Relaxed structures from a DFT study of Ni on Mo's site at the coherent twin boundary on (112) in Mo (Im-3m)

They can include metastable forms and reference structures, such as a clean host or a free molecule. Learned potentials proposed many of the starting structures, and made any amorphous part.

A guest at one site (Mo167Ni), relaxed in r2SCAN with the slip held:
168
Lattice="0 -8.9119 0 8.1861 4.4559 0 0 0 36.1514" pbc="T T T"
Mo 0.904 -6.684 1.244
Mo 3.636 -6.684 1.245
Mo 0.905 -2.228 1.245
Mo 3.633 -2.228 1.244
Mo 6.364 -2.228 1.246
Mo 6.363 2.228 1.247
Mo -0.001 -4.455 2.534
Mo 2.728 -4.456 2.53
Mo 5.453 -4.454 2.531
Mo -0.001 -0.001 2.534
Mo 2.728 0 2.53
Mo 5.453 -0.002 2.531
Mo 1.823 -6.684 3.828
Mo 1.823 -2.228 3.825
Mo 4.552 -2.228 3.822
Mo 7.276 -2.228 3.813
Mo 4.548 2.228 3.837
Mo 7.279 2.228 3.82
Mo 0.919 -4.459 5.1
Mo 3.648 -4.461 5.105
Mo 6.382 -4.452 5.102
Mo 0.919 0.003 5.1
Mo 3.648 0.005 5.105
Mo 6.382 -0.004 5.102
Mo 0.007 -6.684 6.395
Mo 2.707 -6.684 6.409
Mo 0.003 -2.228 6.388
Mo 2.724 -2.228 6.379
Mo 5.454 -2.228 6.388
Mo 5.47 2.228 6.402
Mo 4.555 -4.461 7.63
Mo 4.555 0.005 7.63
Mo 1.826 -4.476 7.655
Mo 7.309 -4.428 7.658
Mo 1.826 0.02 7.655
Mo 7.309 -0.028 7.658
Ni 0.83 -6.684 8.986
Mo 3.617 -6.684 8.986
Mo 0.913 -2.228 8.986
Mo 3.641 -2.228 8.986
Mo 6.301 -2.228 8.986
Mo 6.383 2.228 8.986
Mo 1.826 -4.476 10.317
Mo 4.555 -4.461 10.342
Mo 7.309 -4.428 10.314
Mo 1.826 0.02 10.317
Mo 4.555 0.005 10.342
Mo 7.309 -0.028 10.314
Mo 0.007 -6.684 11.577
Mo 2.707 -6.684 11.563
Mo 0.003 -2.228 11.584
Mo 2.724 -2.228 11.593
Mo 5.454 -2.228 11.584
Mo 5.47 2.228 11.57
Mo 0.919 -4.459 12.872
Mo 3.648 -4.461 12.867
Mo 6.382 -4.452 12.87
Mo 0.919 0.003 12.872
Mo 3.648 0.005 12.867
Mo 6.382 -0.004 12.87
Mo 1.823 -6.684 14.144
Mo 1.823 -2.228 14.147
Mo 4.552 -2.228 14.15
Mo 4.548 2.228 14.135
Mo 7.276 -2.228 14.159
Mo 7.279 2.228 14.152
Mo -0.001 -4.455 15.438
Mo 2.728 -4.456 15.442
Mo 5.453 -4.454 15.441
Mo -0.001 -0.001 15.438
Mo 2.728 0 15.442
Mo 5.453 -0.002 15.441
Mo 0.904 -6.684 16.728
Mo 3.636 -6.684 16.726
Mo 0.905 -2.228 16.727
Mo 3.633 -2.228 16.728
Mo 6.364 -2.228 16.726
Mo 6.363 2.228 16.725
Mo 1.815 -4.456 18.012
Mo 4.544 -4.456 18.014
Mo 7.272 -4.457 18.016
Mo 1.815 0 18.012
Mo 4.544 0 18.014
Mo 7.272 0.001 18.016
Mo 2.725 -6.684 19.3
Mo 2.724 -2.228 19.301
Mo 5.453 -2.228 19.299
Mo 8.183 -2.228 19.299
Mo 5.453 2.228 19.301
Mo 8.182 2.228 19.3
Mo 0.907 -4.456 20.588
Mo 3.635 -4.456 20.588
Mo 6.364 -4.456 20.588
Mo 0.907 0 20.588
Mo 3.635 0 20.588
Mo 6.364 0 20.588
Mo 1.812 -6.684 21.88
Mo 1.812 -2.228 21.88
Mo 4.541 -2.228 21.879
Mo 7.268 -2.228 21.881
Mo 4.54 2.228 21.879
Mo 7.268 2.228 21.88
Mo 2.718 -4.456 23.16
Mo 5.447 -4.456 23.161
Mo 8.176 -4.456 23.161
Mo 2.718 0 23.16
Mo 5.447 0 23.161
Mo 8.176 0 23.161
Mo 0.917 -6.684 24.449
Mo 3.645 -6.684 24.449
Mo 0.917 -2.228 24.448
Mo 3.646 -2.228 24.449
Mo 6.375 -2.228 24.449
Mo 6.375 2.228 24.449
Mo 1.818 -4.456 25.704
Mo 4.547 -4.456 25.703
Mo 7.276 -4.456 25.704
Mo 1.818 0 25.704
Mo 4.547 0 25.703
Mo 7.276 0 25.704
Mo 0.023 -6.684 27.062
Mo 2.754 -6.684 27.062
Mo 0.023 -2.228 27.062
Mo 2.753 -2.228 27.062
Mo 5.481 -2.228 27.062
Mo 5.482 2.228 27.062
Mo 1.818 -4.456 28.419
Mo 4.547 -4.456 28.42
Mo 7.276 -4.456 28.419
Mo 1.818 0 28.419
Mo 4.547 0 28.42
Mo 7.276 0 28.419
Mo 0.917 -6.684 29.674
Mo 3.645 -6.684 29.674
Mo 0.917 -2.228 29.675
Mo 3.646 -2.228 29.674
Mo 6.375 -2.228 29.674
Mo 6.375 2.228 29.675
Mo 2.718 -4.456 30.963
Mo 5.447 -4.456 30.962
Mo 8.176 -4.456 30.963
Mo 2.718 0 30.963
Mo 5.447 0 30.962
Mo 8.176 0 30.963
Mo 1.812 -6.684 32.244
Mo 1.812 -2.228 32.243
Mo 4.541 -2.228 32.244
Mo 7.268 -2.228 32.243
Mo 4.54 2.228 32.244
Mo 7.268 2.228 32.243
Mo 0.907 -4.456 33.535
Mo 3.635 -4.456 33.535
Mo 6.364 -4.456 33.535
Mo 0.907 0 33.535
Mo 3.635 0 33.535
Mo 6.364 0 33.535
Mo 2.725 -6.684 34.823
Mo 2.724 -2.228 34.822
Mo 5.453 -2.228 34.824
Mo 8.183 -2.228 34.824
Mo 5.453 2.228 34.822
Mo 8.182 2.228 34.823
Mo 1.815 -4.456 36.111
Mo 4.544 -4.456 36.109
Mo 7.272 -4.457 36.108
Mo 1.815 0 36.111
Mo 4.544 0 36.109
Mo 7.272 0.001 36.108

A guest at one site (Mo167Ni), relaxed in r2SCAN with the slip held:
168
Lattice="0 -8.9119 0 8.1861 4.4559 0 0 0 36.1514" pbc="T T T"
Mo 0.907 -6.683 1.248
Mo 3.637 -6.684 1.248
Mo 0.907 -2.229 1.248
Mo 3.637 -2.227 1.248
Mo 6.365 -2.229 1.248
Mo 6.365 2.229 1.248
Mo 2.728 -4.456 2.538
Mo 5.46 -4.456 2.534
Mo -0.001 0 2.531
Mo 2.73 0 2.53
Mo 5.448 0 2.549
Mo 8.182 0 2.533
Mo 1.829 -6.684 3.827
Mo 1.829 -2.228 3.827
Mo 4.558 -2.223 3.829
Mo 7.285 -2.225 3.824
Mo 4.558 2.223 3.829
Mo 7.285 2.225 3.824
Mo 0.925 -4.456 5.103
Mo 3.665 -4.456 5.091
Mo 6.38 -4.456 5.11
Mo 0.916 0 5.079
Mo 3.62 0 5.147
Mo 6.397 0 5.122
Mo 0.03 -6.729 6.404
Mo 2.739 -6.681 6.393
Mo 0.03 -2.183 6.404
Mo 2.739 -2.231 6.393
Mo 5.467 -2.227 6.388
Mo 5.467 2.227 6.388
Mo 1.831 -4.456 7.614
Mo 4.563 -4.456 7.645
Ni 1.864 0 7.553
Mo 4.567 0 7.648
Mo 7.312 0 7.648
Mo 7.311 -4.456 7.657
Mo 3.615 -6.714 8.945
Mo 3.615 -2.198 8.945
Mo 0.887 -6.704 8.989
Mo 0.887 -2.208 8.989
Mo 6.358 -2.229 8.991
Mo 6.358 2.229 8.991
Mo 1.809 0 10.22
Mo 1.818 -4.456 10.316
Mo 4.527 -4.456 10.334
Mo 4.567 0 10.343
Mo 7.284 0 10.338
Mo 7.264 -4.456 10.351
Mo 2.717 -6.701 11.58
Mo 2.717 -2.211 11.58
Mo 5.443 -2.227 11.589
Mo 8.184 -2.233 11.573
Mo 5.443 2.227 11.589
Mo 8.184 2.233 11.573
Mo 0.921 -4.456 12.867
Mo 3.637 -4.456 12.865
Mo 6.367 -4.456 12.876
Mo 0.908 0 12.863
Mo 3.629 0 12.851
Mo 6.378 0 12.875
Mo 1.82 -6.684 14.146
Mo 1.82 -2.228 14.146
Mo 7.278 -2.228 14.15
Mo 7.278 2.228 14.15
Mo 4.548 -2.226 14.152
Mo 4.548 2.226 14.152
Mo 2.726 -4.456 15.439
Mo 5.452 -4.456 15.441
Mo -0.001 0 15.44
Mo 2.723 0 15.439
Mo 5.45 0 15.437
Mo 8.185 0 15.443
Mo 0.907 -6.684 16.729
Mo 3.636 -6.685 16.729
Mo 0.907 -2.228 16.729
Mo 3.636 -2.227 16.729
Mo 6.367 -2.228 16.729
Mo 6.367 2.228 16.729
Mo 1.819 -4.456 18.016
Mo 4.547 -4.456 18.014
Mo 7.276 -4.456 18.014
Mo 1.82 0 18.013
Mo 4.548 0 18.014
Mo 7.275 0 18.014
Mo 0.002 -6.684 19.3
Mo 2.73 -6.684 19.3
Mo 0.002 -2.228 19.3
Mo 2.73 -2.228 19.3
Mo 5.458 -2.228 19.301
Mo 5.458 2.228 19.301
Mo 0.912 -4.456 20.588
Mo 3.641 -4.456 20.589
Mo 6.371 -4.456 20.589
Mo 0.913 0 20.589
Mo 3.642 0 20.588
Mo 6.371 0 20.589
Mo 1.818 -6.684 21.881
Mo 1.818 -2.228 21.881
Mo 4.547 -2.228 21.88
Mo 7.275 -2.228 21.881
Mo 4.547 2.228 21.88
Mo 7.275 2.228 21.881
Mo 2.724 -4.456 23.161
Mo 5.452 -4.456 23.161
Mo 8.182 -4.456 23.161
Mo 2.724 0 23.161
Mo 5.453 0 23.161
Mo 8.182 0 23.161
Mo 0.922 -6.684 24.449
Mo 0.922 -2.228 24.449
Mo 6.379 -2.228 24.449
Mo 6.379 2.228 24.449
Mo 3.651 -6.684 24.45
Mo 3.651 -2.228 24.45
Mo 1.824 -4.456 25.706
Mo 4.552 -4.456 25.705
Mo 7.28 -4.456 25.705
Mo 1.822 0 25.706
Mo 4.552 0 25.706
Mo 7.28 0 25.705
Mo 0.018 -6.684 27.062
Mo 2.746 -6.684 27.062
Mo 0.018 -2.228 27.062
Mo 2.746 -2.228 27.062
Mo 5.476 -2.228 27.063
Mo 5.476 2.228 27.063
Mo 1.808 -4.456 28.421
Mo 4.536 -4.456 28.422
Mo 7.266 -4.456 28.42
Mo 1.808 0 28.422
Mo 4.537 0 28.421
Mo 7.265 0 28.422
Mo 0.909 -6.684 29.676
Mo 3.638 -6.684 29.676
Mo 0.909 -2.228 29.676
Mo 3.638 -2.228 29.676
Mo 6.366 -2.228 29.676
Mo 6.366 2.228 29.676
Mo 2.711 -4.456 30.965
Mo 5.44 -4.456 30.964
Mo 8.168 -4.456 30.966
Mo 2.712 0 30.964
Mo 5.439 0 30.966
Mo 8.168 0 30.965
Mo 1.806 -6.684 32.245
Mo 1.806 -2.228 32.245
Mo 4.535 -2.229 32.246
Mo 7.264 -2.228 32.245
Mo 4.535 2.229 32.246
Mo 7.264 2.228 32.245
Mo 0.902 -4.456 33.538
Mo 3.63 -4.456 33.536
Mo 6.36 -4.456 33.539
Mo 0.903 0 33.536
Mo 3.63 0 33.538
Mo 6.36 0 33.537
Mo 2.722 -6.684 34.826
Mo 2.722 -2.227 34.826
Mo 5.45 -2.228 34.825
Mo 8.179 -2.227 34.824
Mo 5.45 2.228 34.825
Mo 8.179 2.227 34.824
Mo 1.814 -4.456 36.112
Mo 4.541 -4.456 36.113
Mo 7.271 -4.456 36.112
Mo 1.815 0 36.115
Mo 4.544 0 36.112
Mo 7.27 0 36.114

A guest at one site (Mo167Ni), relaxed in r2SCAN with the slip held:
168
Lattice="0 -8.9119 0 8.1861 4.4559 0 0 0 36.1514" pbc="T T T"
Mo 0.911 -6.684 1.243
Mo 0.91 -2.228 1.247
Mo 3.64 -2.228 1.246
Mo 6.365 -2.228 1.242
Mo 6.366 2.228 1.243
Mo 3.631 -6.684 1.258
Mo 0.001 -4.456 2.532
Mo 2.731 -4.46 2.531
Mo 5.458 -4.457 2.53
Mo 0.001 0 2.532
Mo 2.731 0.004 2.531
Mo 5.458 0.001 2.53
Mo 1.831 -2.228 3.813
Mo 4.552 -2.228 3.825
Mo 7.278 -2.228 3.806
Mo 4.573 2.228 3.835
Mo 7.279 2.228 3.818
Mo 1.797 -6.684 3.855
Mo 3.649 -4.46 5.095
Mo 0.922 -4.442 5.088
Mo 6.405 -4.416 5.118
Mo 0.922 -0.014 5.088
Mo 3.649 0.004 5.095
Mo 6.405 -0.04 5.118
Ni 0.043 -6.684 6.349
Mo 2.73 -6.684 6.371
Mo 2.708 -2.228 6.383
Mo 5.446 -2.228 6.38
Mo 5.466 2.228 6.387
Mo 8.171 2.228 6.376
Mo 1.781 -4.496 7.597
Mo 4.548 -4.456 7.627
Mo 7.272 -4.443 7.639
Mo 1.781 0.04 7.597
Mo 4.548 0 7.627
Mo 7.272 -0.013 7.639
Mo 6.367 -2.228 8.949
Mo 0.906 -6.684 8.977
Mo 3.637 -6.684 8.974
Mo 0.892 -2.228 8.969
Mo 3.607 -2.228 8.968
Mo 6.345 2.228 8.991
Mo 1.825 -4.464 10.319
Mo 4.553 -4.453 10.336
Mo 7.281 -4.461 10.329
Mo 1.825 0.008 10.319
Mo 4.553 -0.003 10.336
Mo 7.281 0.005 10.329
Mo 2.724 -6.684 11.588
Mo 2.718 -2.228 11.584
Mo 5.455 -2.228 11.584
Mo 8.178 -2.228 11.573
Mo 5.451 2.228 11.592
Mo 8.185 2.228 11.58
Mo 0.919 -4.458 12.87
Mo 3.648 -4.454 12.87
Mo 6.379 -4.456 12.873
Mo 0.919 0.002 12.87
Mo 3.648 -0.002 12.87
Mo 6.379 0 12.873
Mo 1.822 -6.684 14.149
Mo 1.824 -2.228 14.152
Mo 4.553 -2.228 14.151
Mo 7.282 -2.228 14.152
Mo 4.552 2.228 14.156
Mo 7.282 2.228 14.153
Mo -0.001 -4.456 15.445
Mo 2.727 -4.455 15.444
Mo 5.456 -4.455 15.443
Mo -0.001 0 15.445
Mo 2.727 -0.001 15.444
Mo 5.456 -0.001 15.443
Mo 0.909 -6.684 16.731
Mo 3.637 -6.684 16.731
Mo 0.908 -2.228 16.732
Mo 3.637 -2.228 16.731
Mo 6.366 -2.228 16.732
Mo 6.366 2.228 16.733
Mo 1.819 -4.456 18.017
Mo 4.548 -4.456 18.018
Mo 7.275 -4.455 18.017
Mo 1.819 0 18.017
Mo 4.548 0 18.018
Mo 7.275 0 18.017
Mo 0 -6.684 19.303
Mo 2.729 -6.684 19.304
Mo 0 -2.228 19.303
Mo 2.728 -2.228 19.303
Mo 5.457 -2.228 19.304
Mo 5.457 2.228 19.303
Mo 0.91 -4.456 20.591
Mo 3.638 -4.456 20.591
Mo 6.368 -4.456 20.591
Mo 0.91 0 20.591
Mo 3.638 0 20.591
Mo 6.368 0 20.591
Mo 1.814 -6.684 21.883
Mo 1.814 -2.228 21.883
Mo 4.543 -2.228 21.882
Mo 7.271 -2.228 21.883
Mo 4.543 2.228 21.883
Mo 7.271 2.228 21.883
Mo 2.719 -4.456 23.163
Mo 5.448 -4.456 23.163
Mo 8.177 -4.456 23.163
Mo 2.719 0 23.163
Mo 5.448 0 23.163
Mo 8.177 0 23.163
Mo 0.916 -6.684 24.451
Mo 3.645 -6.684 24.451
Mo 0.916 -2.228 24.451
Mo 3.645 -2.228 24.451
Mo 6.373 -2.228 24.451
Mo 6.373 2.228 24.452
Mo 1.815 -4.456 25.707
Mo 4.544 -4.456 25.706
Mo 7.273 -4.456 25.706
Mo 1.815 0 25.707
Mo 4.544 0 25.706
Mo 7.273 0 25.706
Mo 0.012 -6.684 27.063
Mo 2.741 -6.684 27.064
Mo 0.013 -2.228 27.064
Mo 2.741 -2.228 27.063
Mo 5.47 -2.228 27.065
Mo 5.47 2.228 27.065
Mo 1.814 -4.456 28.422
Mo 4.544 -4.455 28.421
Mo 7.272 -4.456 28.422
Mo 1.814 0 28.422
Mo 4.544 -0.001 28.421
Mo 7.272 0 28.422
Mo 0.916 -6.684 29.678
Mo 3.644 -6.684 29.678
Mo 0.916 -2.228 29.677
Mo 3.644 -2.228 29.677
Mo 6.373 -2.228 29.677
Mo 6.373 2.228 29.677
Mo 2.719 -4.456 30.965
Mo 5.447 -4.456 30.965
Mo 8.176 -4.456 30.965
Mo 2.719 0 30.965
Mo 5.447 0 30.965
Mo 8.176 0 30.965
Mo 1.813 -6.684 32.245
Mo 1.812 -2.228 32.244
Mo 4.543 -2.228 32.247
Mo 7.271 -2.228 32.245
Mo 4.542 2.228 32.245
Mo 7.27 2.228 32.246
Mo 0.91 -4.456 33.538
Mo 3.638 -4.456 33.537
Mo 6.368 -4.457 33.535
Mo 0.91 0.001 33.538
Mo 3.638 0 33.537
Mo 6.368 0.002 33.535
Mo 0 -6.684 34.827
Mo 2.731 -6.684 34.826
Mo 0.001 -2.228 34.825
Mo 2.728 -2.228 34.826
Mo 5.459 -2.228 34.825
Mo 5.456 2.228 34.828
Mo 1.822 -4.457 36.111
Mo 4.55 -4.455 36.11
Mo 7.278 -4.456 36.113
Mo 1.822 0.001 36.111
Mo 4.55 -0.001 36.11
Mo 7.278 0 36.113

A guest at one site (Mo167Ni), relaxed in r2SCAN with the slip held:
168
Lattice="0 -8.9119 0 8.1861 4.4559 0 0 0 36.1514" pbc="T T T"
Ni 0.908 -6.684 1.233
Mo 3.647 -6.684 1.234
Mo 0.91 -2.228 1.235
Mo 3.632 -2.228 1.234
Mo 6.359 -2.228 1.234
Mo 6.372 2.228 1.231
Mo 2.698 -4.496 2.493
Mo 5.459 -4.455 2.516
Mo 2.698 0.04 2.493
Mo 5.459 -0.001 2.516
Mo 8.181 0.011 2.518
Mo 8.181 4.445 2.518
Mo 1.824 -6.684 3.81
Mo 1.825 -2.228 3.803
Mo 4.531 -2.228 3.787
Mo 7.31 -2.228 3.758
Mo 4.552 2.228 3.801
Mo 7.275 2.228 3.808
Mo 0.916 -4.457 5.076
Mo 3.645 -4.455 5.077
Mo 6.373 -4.452 5.077
Mo 0.916 0.001 5.076
Mo 3.645 -0.001 5.077
Mo 6.373 -0.004 5.077
Mo 5.46 -2.228 6.347
Mo 2.72 -6.684 6.372
Mo 2.722 -2.228 6.365
Mo 8.177 -2.228 6.366
Mo 5.448 2.228 6.362
Mo 8.179 2.228 6.362
Mo 1.822 -4.455 7.616
Mo 4.549 -4.455 7.618
Mo 7.278 -4.456 7.62
Mo 1.822 -0.001 7.616
Mo 4.549 -0.001 7.618
Mo 7.278 0 7.62
Mo 0.898 -6.684 8.978
Mo 3.628 -6.684 8.971
Mo 0.902 -2.228 8.978
Mo 3.63 -2.228 8.974
Mo 6.357 -2.228 8.974
Mo 6.359 2.228 8.976
Mo 1.825 -4.456 10.334
Mo 4.555 -4.456 10.335
Mo 7.282 -4.455 10.335
Mo 1.825 0 10.334
Mo 4.555 0 10.335
Mo 7.282 -0.001 10.335
Mo 2.722 -6.684 11.588
Mo 2.724 -2.228 11.589
Mo 5.452 -2.228 11.588
Mo 8.18 -2.228 11.589
Mo 5.452 2.228 11.588
Mo 8.18 2.228 11.589
Mo 0.92 -4.455 12.877
Mo 3.649 -4.456 12.876
Mo 6.377 -4.456 12.878
Mo 0.92 0 12.877
Mo 3.649 0 12.876
Mo 6.377 0 12.878
Mo 1.824 -6.684 14.157
Mo 1.824 -2.228 14.157
Mo 4.553 -2.228 14.157
Mo 7.282 -2.228 14.157
Mo 4.553 2.228 14.157
Mo 7.281 2.228 14.157
Mo 2.728 -4.456 15.449
Mo 5.456 -4.456 15.449
Mo 2.728 0 15.449
Mo 5.456 0 15.449
Mo 8.185 0 15.449
Mo 8.185 4.456 15.449
Mo 0.909 -6.684 16.737
Mo 3.637 -6.684 16.737
Mo 0.908 -2.228 16.736
Mo 3.637 -2.228 16.737
Mo 6.366 -2.228 16.737
Mo 6.366 2.228 16.737
Mo 1.819 -4.456 18.022
Mo 4.548 -4.456 18.022
Mo 7.276 -4.456 18.022
Mo 1.819 0 18.022
Mo 4.548 0 18.022
Mo 7.276 0 18.022
Mo 0 -6.684 19.308
Mo 2.729 -6.684 19.308
Mo 0.001 -2.228 19.308
Mo 2.729 -2.228 19.308
Mo 5.457 -2.228 19.308
Mo 5.458 2.228 19.308
Mo 0.91 -4.456 20.596
Mo 3.639 -4.456 20.596
Mo 6.367 -4.456 20.596
Mo 0.91 0 20.596
Mo 3.639 0 20.596
Mo 6.367 0 20.596
Mo 1.814 -6.684 21.887
Mo 1.814 -2.228 21.888
Mo 4.542 -2.228 21.888
Mo 7.271 -2.228 21.888
Mo 4.543 2.228 21.888
Mo 7.271 2.228 21.888
Mo 2.718 -4.456 23.168
Mo 5.447 -4.456 23.168
Mo 8.176 -4.456 23.168
Mo 2.718 0 23.168
Mo 5.447 0 23.168
Mo 8.176 0 23.168
Mo 0.914 -6.684 24.456
Mo 3.644 -6.684 24.456
Mo 0.915 -2.228 24.456
Mo 3.643 -2.228 24.456
Mo 6.373 -2.228 24.456
Mo 6.373 2.228 24.456
Mo 1.814 -4.456 25.711
Mo 4.543 -4.456 25.71
Mo 7.271 -4.456 25.711
Mo 1.814 0 25.711
Mo 4.543 0 25.71
Mo 7.271 0 25.711
Mo 0.009 -6.684 27.07
Mo 2.737 -6.684 27.068
Mo 0.009 -2.228 27.069
Mo 2.738 -2.228 27.068
Mo 5.467 -2.228 27.069
Mo 5.466 2.228 27.069
Mo 1.814 -4.456 28.428
Mo 4.542 -4.456 28.425
Mo 7.271 -4.457 28.425
Mo 1.814 0 28.428
Mo 4.542 0 28.425
Mo 7.271 0.001 28.425
Mo 0.915 -6.684 29.683
Mo 3.646 -6.684 29.684
Mo 0.916 -2.228 29.682
Mo 3.644 -2.228 29.682
Mo 6.373 -2.228 29.684
Mo 6.372 2.228 29.685
Mo 2.722 -4.457 30.97
Mo 5.45 -4.455 30.97
Mo 8.178 -4.456 30.972
Mo 2.722 0.001 30.97
Mo 5.45 -0.001 30.97
Mo 8.178 0 30.972
Mo 1.816 -6.684 32.248
Mo 7.272 -2.228 32.245
Mo 7.273 2.228 32.248
Mo 1.816 -2.228 32.252
Mo 4.546 -2.228 32.253
Mo 4.536 2.228 32.265
Mo 0.913 -4.456 33.541
Mo 3.643 -4.46 33.541
Mo 6.37 -4.457 33.54
Mo 0.913 0 33.541
Mo 3.643 0.004 33.541
Mo 6.37 0.001 33.54
Mo 0.001 -6.684 34.814
Mo 0 -2.228 34.824
Mo 2.736 -2.228 34.818
Mo 5.459 -2.228 34.827
Mo 5.48 2.228 34.838
Mo 2.7 -6.684 34.87
Mo 4.547 -4.457 36.104
Mo 1.824 -4.447 36.101
Mo 7.309 -4.415 36.127
Mo 1.824 -0.009 36.101
Mo 4.547 0.001 36.104
Mo 7.309 -0.041 36.127

A guest at one site (Mo167Ni), relaxed in r2SCAN with the slip held:
168
Lattice="0 -8.9119 0 8.1861 4.4559 0 0 0 36.1514" pbc="T T T"
Mo 0.904 -6.674 1.232
Mo 3.606 -6.725 1.206
Mo 0.904 -2.238 1.232
Mo 3.606 -2.187 1.206
Mo 6.368 -2.229 1.228
Mo 6.368 2.229 1.228
Mo 2.727 -4.456 2.511
Mo 5.435 -4.456 2.496
Mo 0.027 0 2.467
Mo 2.723 0 2.522
Mo 5.455 0 2.507
Mo 8.178 0 2.519
Mo 1.821 -6.685 3.797
Mo 1.821 -2.227 3.797
Mo 4.549 -2.229 3.798
Mo 7.277 -2.231 3.798
Mo 4.549 2.229 3.798
Mo 7.277 2.231 3.798
Mo 0.918 -4.456 5.075
Mo 3.646 -4.456 5.079
Mo 6.383 -4.456 5.063
Mo 0.915 0 5.077
Mo 3.65 0 5.081
Mo 6.372 0 5.075
Mo 2.72 -6.684 6.362
Mo 2.72 -2.228 6.362
Mo 5.449 -2.228 6.366
Mo 8.177 -2.229 6.365
Mo 5.449 2.228 6.366
Mo 8.177 2.229 6.365
Mo 1.824 -4.456 7.62
Mo 4.553 -4.456 7.617
Mo 7.279 -4.456 7.617
Mo 1.823 0 7.616
Mo 4.551 0 7.621
Mo 7.282 0 7.619
Mo 0.9 -6.685 8.977
Mo 3.63 -6.683 8.98
Mo 0.9 -2.227 8.977
Mo 3.63 -2.229 8.98
Mo 6.359 -2.227 8.978
Mo 6.359 2.227 8.978
Mo 1.827 -4.456 10.337
Mo 4.555 -4.456 10.335
Mo 7.283 -4.456 10.336
Mo 1.826 0 10.335
Mo 4.555 0 10.337
Mo 7.284 0 10.336
Mo 2.724 -6.684 11.59
Mo 2.724 -2.228 11.59
Mo 5.453 -2.228 11.591
Mo 8.182 -2.228 11.59
Mo 5.453 2.228 11.591
Mo 8.182 2.228 11.59
Mo 0.921 -4.456 12.879
Mo 3.649 -4.456 12.879
Mo 6.378 -4.456 12.879
Mo 0.921 0 12.878
Mo 3.649 0 12.878
Mo 6.378 0 12.879
Mo 1.825 -6.684 14.159
Mo 1.825 -2.228 14.159
Mo 4.554 -2.228 14.159
Mo 7.282 -2.228 14.159
Mo 4.554 2.228 14.159
Mo 7.282 2.228 14.159
Mo 0 -4.456 15.45
Mo 2.728 -4.456 15.451
Mo 5.457 -4.456 15.451
Mo 0 0 15.451
Mo 2.728 0 15.451
Mo 5.457 0 15.45
Mo 0.909 -6.684 16.738
Mo 3.638 -6.684 16.738
Mo 0.909 -2.228 16.738
Mo 3.638 -2.228 16.738
Mo 6.367 -2.228 16.738
Mo 6.367 2.228 16.738
Mo 1.819 -4.456 18.024
Mo 4.548 -4.456 18.024
Mo 7.276 -4.456 18.024
Mo 1.819 0 18.024
Mo 4.548 0 18.024
Mo 7.277 0 18.024
Mo 0 -6.684 19.309
Mo 2.729 -6.684 19.309
Mo 0 -2.228 19.309
Mo 2.729 -2.228 19.309
Mo 5.458 -2.228 19.309
Mo 5.458 2.228 19.309
Mo 0.91 -4.456 20.597
Mo 3.639 -4.456 20.597
Mo 6.367 -4.456 20.597
Mo 0.91 0 20.597
Mo 3.639 0 20.597
Mo 6.367 0 20.597
Mo 1.814 -6.684 21.889
Mo 1.814 -2.228 21.889
Mo 4.542 -2.228 21.889
Mo 7.271 -2.228 21.889
Mo 4.542 2.228 21.889
Mo 7.271 2.228 21.889
Mo 2.717 -4.456 23.169
Mo 5.446 -4.456 23.169
Mo 8.175 -4.456 23.169
Mo 2.717 0 23.169
Mo 5.446 0 23.169
Mo 8.175 0 23.169
Mo 0.914 -6.684 24.458
Mo 3.643 -6.684 24.458
Mo 0.914 -2.228 24.458
Mo 3.643 -2.228 24.458
Mo 6.371 -2.228 24.456
Mo 6.371 2.228 24.456
Mo 1.812 -4.456 25.711
Mo 4.54 -4.456 25.712
Mo 7.269 -4.456 25.711
Mo 1.812 0 25.713
Mo 4.541 0 25.712
Mo 7.269 0 25.713
Mo 0.009 -6.683 27.068
Mo 2.738 -6.685 27.071
Mo 0.009 -2.229 27.068
Mo 2.738 -2.227 27.071
Mo 5.466 -2.228 27.069
Mo 5.466 2.228 27.069
Mo 1.814 -4.456 28.428
Mo 4.542 -4.456 28.429
Mo 7.273 -4.456 28.426
Mo 1.815 0 28.432
Mo 4.545 0 28.431
Mo 7.271 0 28.431
Mo 0.919 -6.684 29.685
Mo 3.648 -6.685 29.683
Mo 0.919 -2.228 29.685
Mo 3.648 -2.227 29.683
Mo 6.376 -2.228 29.682
Mo 6.376 2.228 29.682
Mo 2.721 -4.456 30.973
Mo 5.453 -4.456 30.972
Mo 8.175 -4.456 30.966
Mo 2.724 0 30.97
Mo 5.442 0 30.985
Mo 8.178 0 30.969
Mo 4.547 -2.225 32.249
Mo 7.275 -2.227 32.25
Mo 4.547 2.225 32.249
Mo 7.275 2.227 32.25
Mo 1.817 -6.685 32.25
Mo 1.817 -2.227 32.25
Mo 0.911 -4.456 33.537
Mo 3.646 -4.456 33.529
Mo 6.369 -4.456 33.541
Mo 0.915 0 33.525
Mo 3.611 0 33.58
Mo 6.389 0 33.552
Mo 0.032 -6.725 34.842
Mo 2.734 -6.674 34.816
Mo 0.032 -2.187 34.842
Mo 2.734 -2.238 34.816
Mo 5.456 -2.227 34.82
Mo 5.456 2.227 34.82
Mo 1.819 -4.456 36.1
Mo 4.541 -4.456 36.101
Mo 7.269 -4.456 36.098
Ni 1.819 0 36.1
Mo 4.555 0 36.101
Mo 7.283 0 36.098
